Relaxed surfaces of CoN (F-43m)

Miller indices refer to the conventional cell with roughly a = 4.2 Å. A slab's termination, or an adsorbate's site, needn't be the most stable one. Unless it was free, the lattice is the bulk crystal's, which may come from another functional.

A (111) slab (8 Co and 8 N atoms), relaxed in r2SCAN with the first 8 atoms held:
16
Lattice="2.9771 0 0 0 5.2571 0 0 0 21.9946" pbc="T T F"
Co 0 0.021 5.863
Co 1.489 2.649 5.863
N 1.489 0.909 6.325
N 0 3.537 6.325
Co 1.489 0.943 8.214
Co 0 3.571 8.214
N 0 1.835 8.827
N 1.489 4.464 8.827
Co 0 1.87 10.681
Co 1.489 4.499 10.681
N 0 0.142 11.323
N 1.489 2.771 11.323
Co 0 0.168 13.157
Co 1.489 2.796 13.157
N 1.489 1.064 13.645
N 0 3.692 13.645

A (111) slab with F added as an adsorbate (24 Co, 1 F and 24 N atoms, net moment 1.4 μB), relaxed in r2SCAN with the first 24 atoms held:
49
Lattice="2.9771 5.2571 0 -5.9542 5.2571 0 0 0 21.9946" pbc="T T F"
N -2.977 3.698 5.886
N 0 3.698 5.886
N -4.466 6.327 5.886
N -1.489 6.327 5.886
N 1.489 6.327 5.886
N -2.977 8.956 5.886
Co 0 0.174 6.376
Co -1.489 2.802 6.376
Co 1.489 2.802 6.376
Co -2.977 5.431 6.376
Co 0 5.431 6.376
Co -1.489 8.059 6.376
N 0 0.149 8.214
N -1.489 2.778 8.214
N 1.489 2.778 8.214
N -2.977 5.407 8.214
N 0 5.407 8.214
N -1.489 8.035 8.214
Co 0 1.885 8.827
Co -4.466 4.514 8.827
Co -1.489 4.514 8.827
Co 1.489 4.514 8.827
Co -2.977 7.142 8.827
Co 0 7.142 8.827
N -0.009 1.836 10.701
N 1.565 4.437 10.671
N -4.499 4.515 10.685
N -1.526 4.494 10.685
N -2.951 7.1 10.683
N -0.027 7.143 10.678
Co 1.453 6.195 11.207
Co 0.015 3.625 11.26
Co -4.449 6.246 11.348
Co -2.939 8.822 11.346
Co -3.028 3.636 11.355
Co -1.484 6.243 11.363
N -0.013 3.525 13.117
N 1.473 6.209 13.056
N -2.913 3.563 13.235
N -4.552 6.208 13.216
N -1.432 6.233 13.244
N -2.952 9.081 13.193
Co 0.041 5.267 13.547
Co -2.987 5.37 13.543
Co -4.373 8.017 13.549
Co -1.526 8.011 13.521
Co -1.465 2.662 13.83
Co -0.097 0.181 13.892
F -0.342 1.694 15.165

A (111) slab (24 Co and 24 N atoms), relaxed in r2SCAN with the first 24 atoms held:
48
Lattice="2.9771 5.2571 0 -5.9542 5.2571 0 0 0 21.9946" pbc="T T F"
N -2.977 3.698 5.886
N 0 3.698 5.886
N -4.466 6.327 5.886
N -1.489 6.327 5.886
N 1.489 6.327 5.886
N -2.977 8.956 5.886
Co 0 0.174 6.376
Co -1.489 2.802 6.376
Co 1.489 2.802 6.376
Co -2.977 5.431 6.376
Co 0 5.431 6.376
Co -1.489 8.059 6.376
N 0 0.149 8.214
N -1.489 2.778 8.214
N 1.489 2.778 8.214
N -2.977 5.407 8.214
N 0 5.407 8.214
N -1.489 8.035 8.214
Co 0 1.885 8.827
Co -4.466 4.514 8.827
Co -1.489 4.514 8.827
Co 1.489 4.514 8.827
Co -2.977 7.142 8.827
Co 0 7.142 8.827
N -0.001 1.857 10.683
N -4.466 4.487 10.682
N -1.488 4.482 10.683
N 1.491 4.483 10.683
N -2.974 7.109 10.682
N 0.001 7.116 10.681
Co -2.979 3.605 11.324
Co 0.002 3.604 11.323
Co -4.466 6.234 11.322
Co -1.484 6.23 11.316
Co 1.487 6.232 11.321
Co -2.974 8.858 11.315
N -2.985 3.597 13.212
N 0.002 3.58 13.21
N -4.474 6.215 13.212
N -1.475 6.209 13.2
N 1.493 6.225 13.208
N -2.962 8.847 13.201
Co -0.007 0.069 13.669
Co -1.497 2.71 13.668
Co 1.503 2.705 13.655
Co -2.974 5.343 13.662
Co 0.013 5.322 13.657
Co -1.486 7.946 13.661
